Relaxed structures from a DFT study of Mo(CH3NCH2) adsorbed on Mo/Si-terminated tetragonal MoSi2(110)

They can include metastable forms and reference structures, such as a clean host or a free molecule. Learned potentials proposed many of the starting structures, and made any amorphous part.

A slab (C2H5Mo29NSi56), relaxed in rev-vdW-DF2 with the first 42 atoms held:
93
Lattice="12.0174 0 0 -6.0044 10.4182 0 0 0 25" pbc="T T F"
Si 10.746 0.245 6
Mo 8.155 0.744 6
Si 5.564 1.243 6
Si 3.021 1.733 6
Mo 0.43 2.232 6
Si 9.857 2.732 6
Si 7.314 3.222 6
Mo 4.723 3.721 6
Si 2.132 4.22 6
Si -0.411 4.71 6
Mo -3.002 5.209 6
Si 6.424 5.708 6
Si 3.881 6.198 6
Mo 1.29 6.697 6
Si -1.301 7.197 6
Si -3.844 7.686 6
Mo 5.583 8.186 6
Si 2.992 8.685 6
Si 0.449 9.175 6
Mo -2.142 9.674 6
Si -4.733 10.173 6
Mo 0 0 8.274
Si 9.426 0.499 8.274
Si 6.884 0.989 8.274
Mo 4.293 1.488 8.274
Si 1.702 1.988 8.274
Si -0.841 2.477 8.274
Mo 8.585 2.977 8.274
Si 5.994 3.476 8.274
Si 3.451 3.966 8.274
Mo 0.86 4.465 8.274
Si -1.731 4.964 8.274
Si 7.744 5.454 8.274
Mo 5.153 5.953 8.274
Si 2.562 6.452 8.274
Si 0.019 6.942 8.274
Mo -2.572 7.441 8.274
Si 6.854 7.941 8.274
Si 4.312 8.431 8.274
Mo 1.721 8.93 8.274
Si -0.871 9.429 8.274
Si -3.413 9.919 8.274
Mo 8.164 0.73 10.522
Si 5.527 1.235 10.532
Mo 0.429 2.227 10.511
Mo 4.72 3.724 10.515
Mo -3.001 5.215 10.503
Mo 1.296 6.693 10.514
Mo 5.584 8.188 10.52
Si 10.74 0.242 10.572
Si 3.016 1.738 10.578
Si 9.863 2.732 10.56
Si 7.314 3.252 10.559
Si 2.132 4.214 10.56
Si -0.416 4.703 10.555
Si 6.424 5.717 10.566
Si 3.876 6.199 10.57
Si -1.298 7.203 10.557
Si -3.846 7.685 10.572
Si 2.99 8.679 10.573
Si 0.44 9.169 10.648
Mo -2.14 9.675 10.552
Si -4.735 10.173 10.577
Si 6.866 1.219 12.588
Mo 11.996 0.005 12.724
Mo 8.599 3.012 12.71
Mo 0.85 4.446 12.705
Mo 5.144 5.961 12.715
Mo -2.567 7.422 12.715
Mo 4.319 1.507 12.751
Si 1.681 1.983 12.81
Si -0.834 2.463 12.822
Si 3.459 3.959 12.822
Si -1.75 4.97 12.806
Si 7.764 5.462 12.815
Si 2.53 6.405 12.823
Si 0.012 6.878 12.759
Si 6.817 7.938 12.839
Si 4.319 8.424 12.82
Si 9.392 0.541 12.878
Si 5.948 3.544 12.88
Mo 1.731 8.873 12.87
Si -3.426 9.914 12.855
Si -1.014 9.406 13.146
Mo 6.681 0.125 14.609
N 1.552 8.719 15.07
H -0.066 7.349 15.275
H 3.262 9.898 15.641
C 0.816 7.703 15.83
C 2.217 9.678 15.879
H 1.472 6.835 16.019
H 0.481 8.106 16.801
H 2.022 9.586 16.957

A slab (C2H5Mo29NSi56), relaxed in rev-vdW-DF2 with the first 42 atoms held:
93
Lattice="12.0174 0 0 -6.0044 10.4182 0 0 0 25" pbc="T T F"
Si 10.746 0.245 6
Mo 8.155 0.744 6
Si 5.564 1.243 6
Si 3.021 1.733 6
Mo 0.43 2.232 6
Si 9.857 2.732 6
Si 7.314 3.222 6
Mo 4.723 3.721 6
Si 2.132 4.22 6
Si -0.411 4.71 6
Mo -3.002 5.209 6
Si 6.424 5.708 6
Si 3.881 6.198 6
Mo 1.29 6.697 6
Si -1.301 7.197 6
Si -3.844 7.686 6
Mo 5.583 8.186 6
Si 2.992 8.685 6
Si 0.449 9.175 6
Mo -2.142 9.674 6
Si -4.733 10.173 6
Mo 0 0 8.274
Si 9.426 0.499 8.274
Si 6.884 0.989 8.274
Mo 4.293 1.488 8.274
Si 1.702 1.988 8.274
Si -0.841 2.477 8.274
Mo 8.585 2.977 8.274
Si 5.994 3.476 8.274
Si 3.451 3.966 8.274
Mo 0.86 4.465 8.274
Si -1.731 4.964 8.274
Si 7.744 5.454 8.274
Mo 5.153 5.953 8.274
Si 2.562 6.452 8.274
Si 0.019 6.942 8.274
Mo -2.572 7.441 8.274
Si 6.854 7.941 8.274
Si 4.312 8.431 8.274
Mo 1.721 8.93 8.274
Si -0.871 9.429 8.274
Si -3.413 9.919 8.274
Mo 8.159 0.743 10.51
Mo 4.726 3.726 10.508
Mo 9.017 5.194 10.505
Mo 1.293 6.718 10.495
Mo 5.58 8.18 10.517
Mo -2.133 9.677 10.532
Si 10.758 0.234 10.589
Si 5.564 1.247 10.566
Si 3.013 1.737 10.587
Mo 0.421 2.222 10.578
Si 9.857 2.719 10.575
Si 7.301 3.222 10.565
Si 2.134 4.244 10.55
Si -0.416 4.716 10.562
Si 6.426 5.695 10.557
Si 3.875 6.207 10.556
Si -1.29 7.192 10.554
Si -3.845 7.658 10.553
Si 2.995 8.688 10.559
Si 0.438 9.186 10.575
Si -4.737 10.171 10.582
Mo 8.556 2.952 12.702
Mo 0.868 4.576 12.691
Mo 5.149 5.952 12.7
Mo -2.558 7.367 12.699
Mo 1.72 8.972 12.705
Si -3.44 9.674 12.729
Si 9.431 0.5 12.788
Si 6.862 1 12.798
Mo 4.214 1.501 12.77
Si 1.753 2.25 12.831
Si 3.49 4.04 12.818
Si -1.755 4.929 12.817
Si 7.757 5.423 12.811
Si 2.545 6.514 12.805
Si 0.045 7.022 12.804
Si 6.819 7.863 12.814
Si 4.315 8.447 12.828
Mo 6.057 10.335 12.843
Si 5.94 3.447 12.852
Si -0.901 9.447 12.937
Si -0.884 2.614 13.059
Mo 2.229 0.665 14.51
N 0.162 0.828 14.851
C -0.63 2.064 14.916
H 10.38 1.842 15.324
H -0.154 2.828 15.565
C 0.087 0.021 16.076
H -5.069 9.713 16.112
H 5.189 9.816 16.105
H 0.119 0.659 16.977

A slab (C2H5Mo29NSi56), relaxed in rev-vdW-DF2 with the first 42 atoms held:
93
Lattice="12.0174 0 0 -6.0044 10.4182 0 0 0 25" pbc="T T F"
Si 10.746 0.245 6
Mo 8.155 0.744 6
Si 5.564 1.243 6
Si 3.021 1.733 6
Mo 0.43 2.232 6
Si 9.857 2.732 6
Si 7.314 3.222 6
Mo 4.723 3.721 6
Si 2.132 4.22 6
Si -0.411 4.71 6
Mo -3.002 5.209 6
Si 6.424 5.708 6
Si 3.881 6.198 6
Mo 1.29 6.697 6
Si -1.301 7.197 6
Si -3.844 7.686 6
Mo 5.583 8.186 6
Si 2.992 8.685 6
Si 0.449 9.175 6
Mo -2.142 9.674 6
Si -4.733 10.173 6
Mo 0 0 8.274
Si 9.426 0.499 8.274
Si 6.884 0.989 8.274
Mo 4.293 1.488 8.274
Si 1.702 1.988 8.274
Si -0.841 2.477 8.274
Mo 8.585 2.977 8.274
Si 5.994 3.476 8.274
Si 3.451 3.966 8.274
Mo 0.86 4.465 8.274
Si -1.731 4.964 8.274
Si 7.744 5.454 8.274
Mo 5.153 5.953 8.274
Si 2.562 6.452 8.274
Si 0.019 6.942 8.274
Mo -2.572 7.441 8.274
Si 6.854 7.941 8.274
Si 4.312 8.431 8.274
Mo 1.721 8.93 8.274
Si -0.871 9.429 8.274
Si -3.413 9.919 8.274
Mo 8.162 0.753 10.505
Mo 0.435 2.25 10.539
Mo 4.722 3.717 10.537
Mo 9.012 5.206 10.523
Si 3.9 6.191 10.548
Mo 1.272 6.686 10.514
Mo 5.582 8.19 10.526
Mo -2.14 9.665 10.505
Si 10.751 0.252 10.567
Si 5.573 1.238 10.553
Si 3.023 1.721 10.565
Si 9.863 2.73 10.572
Si 7.313 3.222 10.575
Si 2.141 4.214 10.61
Si -0.41 4.71 10.583
Si 6.43 5.709 10.572
Si -1.308 7.193 10.562
Si -3.851 7.686 10.566
Si 3.002 8.709 10.568
Si 0.443 9.185 10.56
Si -4.731 10.167 10.563
Si 2.524 6.638 12.626
Mo 0.013 0.006 12.711
Mo 4.32 1.443 12.7
Mo 8.597 2.983 12.718
Mo -2.584 7.429 12.71
Mo 1.71 8.97 12.715
Si 9.417 0.5 12.815
Si 6.914 1.013 12.803
Si 1.694 1.943 12.826
Si -1.74 4.948 12.823
Si 7.747 5.466 12.843
Mo 5.11 5.939 12.76
Si -0.026 6.985 12.823
Si 6.825 7.918 12.847
Si -0.898 9.395 12.829
Si -3.382 9.905 12.821
Si -0.799 2.498 12.854
Si 6.007 3.453 12.867
Si 3.512 3.809 12.892
Mo 0.913 4.483 12.859
Si 4.37 8.461 12.915
Mo 3.194 5.57 14.562
N 1.296 4.597 15
H 2.484 2.813 15.238
H -0.113 6.103 15.492
C 2.347 3.849 15.571
C 0.424 5.273 15.968
H -0.313 4.55 16.362
H 2.468 3.97 16.664
H 1.003 5.666 16.826

A slab (C2H5Mo29NSi56), relaxed in rev-vdW-DF2 with the first 42 atoms held:
93
Lattice="12.0174 0 0 -6.0044 10.4182 0 0 0 25" pbc="T T F"
Si 10.746 0.245 6
Mo 8.155 0.744 6
Si 5.564 1.243 6
Si 3.021 1.733 6
Mo 0.43 2.232 6
Si 9.857 2.732 6
Si 7.314 3.222 6
Mo 4.723 3.721 6
Si 2.132 4.22 6
Si -0.411 4.71 6
Mo -3.002 5.209 6
Si 6.424 5.708 6
Si 3.881 6.198 6
Mo 1.29 6.697 6
Si -1.301 7.197 6
Si -3.844 7.686 6
Mo 5.583 8.186 6
Si 2.992 8.685 6
Si 0.449 9.175 6
Mo -2.142 9.674 6
Si -4.733 10.173 6
Mo 0 0 8.274
Si 9.426 0.499 8.274
Si 6.884 0.989 8.274
Mo 4.293 1.488 8.274
Si 1.702 1.988 8.274
Si -0.841 2.477 8.274
Mo 8.585 2.977 8.274
Si 5.994 3.476 8.274
Si 3.451 3.966 8.274
Mo 0.86 4.465 8.274
Si -1.731 4.964 8.274
Si 7.744 5.454 8.274
Mo 5.153 5.953 8.274
Si 2.562 6.452 8.274
Si 0.019 6.942 8.274
Mo -2.572 7.441 8.274
Si 6.854 7.941 8.274
Si 4.312 8.431 8.274
Mo 1.721 8.93 8.274
Si -0.871 9.429 8.274
Si -3.413 9.919 8.274
Mo 8.157 0.741 10.512
Mo 0.433 2.22 10.5
Mo 4.726 3.734 10.507
Mo 9.014 5.204 10.516
Mo 1.292 6.695 10.544
Si -3.845 7.68 10.542
Mo 5.582 8.185 10.52
Mo -2.155 9.665 10.538
Si 10.749 0.242 10.561
Si 5.568 1.267 10.563
Si 3.016 1.741 10.561
Si 9.863 2.719 10.555
Si 7.316 3.223 10.564
Si 2.132 4.214 10.56
Si -0.409 4.707 10.564
Si 6.432 5.708 10.573
Si 3.877 6.2 10.568
Si -1.286 7.19 10.629
Si 2.989 8.687 10.579
Si 0.459 9.157 10.566
Si -4.726 10.168 10.574
Mo 4.276 1.549 12.715
Mo 8.605 2.969 12.706
Mo 0.861 4.416 12.713
Mo 5.162 5.963 12.715
Si -0.782 9.675 12.707
Mo 6.018 10.399 12.715
Si 9.423 0.473 12.805
Si 1.682 1.958 12.814
Si -0.808 2.452 12.802
Si 5.974 3.497 12.818
Si 3.468 4 12.801
Si -1.739 4.907 12.798
Si 7.783 5.421 12.837
Si 2.568 6.452 12.846
Mo -2.556 7.418 12.82
Si 6.852 7.93 12.805
Si 4.327 8.425 12.818
Mo 1.698 8.95 12.753
Si 6.952 1.038 12.857
Si -3.385 9.921 12.889
Si 0.139 6.795 13.123
Mo -1.086 8.305 14.6
H -3.894 7.24 15.37
C -2.809 7.133 15.52
H -2.494 6.103 15.724
H -3.886 9.43 16.097
N -2.187 8.148 16.252
C -3.021 9.232 16.759
H -2.43 10.155 16.854
H -3.404 8.968 17.76

A slab (C2H5Mo29NSi56), relaxed in rev-vdW-DF2 with the first 42 atoms held:
93
Lattice="12.0174 0 0 -6.0044 10.4182 0 0 0 25" pbc="T T F"
Si 10.746 0.245 6
Mo 8.155 0.744 6
Si 5.564 1.243 6
Si 3.021 1.733 6
Mo 0.43 2.232 6
Si 9.857 2.732 6
Si 7.314 3.222 6
Mo 4.723 3.721 6
Si 2.132 4.22 6
Si -0.411 4.71 6
Mo -3.002 5.209 6
Si 6.424 5.708 6
Si 3.881 6.198 6
Mo 1.29 6.697 6
Si -1.301 7.197 6
Si -3.844 7.686 6
Mo 5.583 8.186 6
Si 2.992 8.685 6
Si 0.449 9.175 6
Mo -2.142 9.674 6
Si -4.733 10.173 6
Mo 0 0 8.274
Si 9.426 0.499 8.274
Si 6.884 0.989 8.274
Mo 4.293 1.488 8.274
Si 1.702 1.988 8.274
Si -0.841 2.477 8.274
Mo 8.585 2.977 8.274
Si 5.994 3.476 8.274
Si 3.451 3.966 8.274
Mo 0.86 4.465 8.274
Si -1.731 4.964 8.274
Si 7.744 5.454 8.274
Mo 5.153 5.953 8.274
Si 2.562 6.452 8.274
Si 0.019 6.942 8.274
Mo -2.572 7.441 8.274
Si 6.854 7.941 8.274
Si 4.312 8.431 8.274
Mo 1.721 8.93 8.274
Si -0.871 9.429 8.274
Si -3.413 9.919 8.274
Mo 8.157 0.741 10.512
Mo 0.432 2.22 10.5
Mo 4.726 3.734 10.507
Mo 9.014 5.204 10.516
Mo 1.292 6.695 10.544
Si -3.845 7.68 10.542
Mo 5.582 8.185 10.519
Mo -2.155 9.665 10.538
Si 10.748 0.242 10.56
Si 5.568 1.267 10.563
Si 3.016 1.741 10.56
Si 9.863 2.72 10.555
Si 7.316 3.223 10.564
Si 2.132 4.214 10.56
Si -0.409 4.707 10.564
Si 6.432 5.708 10.573
Si 3.877 6.2 10.568
Si -1.286 7.191 10.629
Si 2.989 8.687 10.578
Si 0.458 9.157 10.567
Si -4.726 10.168 10.573
Mo 4.276 1.55 12.714
Mo 8.605 2.969 12.706
Mo 0.861 4.415 12.712
Mo 5.162 5.963 12.715
Si -0.783 9.675 12.712
Mo 6.017 10.4 12.715
Si 9.422 0.473 12.805
Si 1.682 1.957 12.813
Si -0.808 2.452 12.801
Si 5.974 3.497 12.818
Si 3.469 4.001 12.802
Si -1.739 4.907 12.799
Si 7.784 5.422 12.837
Si 2.569 6.452 12.847
Mo -2.555 7.419 12.82
Si 6.852 7.93 12.805
Si 4.326 8.425 12.818
Mo 1.698 8.95 12.752
Si 6.952 1.038 12.857
Si -3.386 9.922 12.886
Si 0.14 6.793 13.121
Mo -1.081 8.298 14.6
H -3.902 7.258 15.374
C -2.818 7.139 15.523
H -2.51 6.107 15.722
H -3.86 9.457 16.084
N -2.182 8.146 16.254
C -3.002 9.246 16.752
H -2.396 10.159 16.846
H -3.394 8.994 17.752
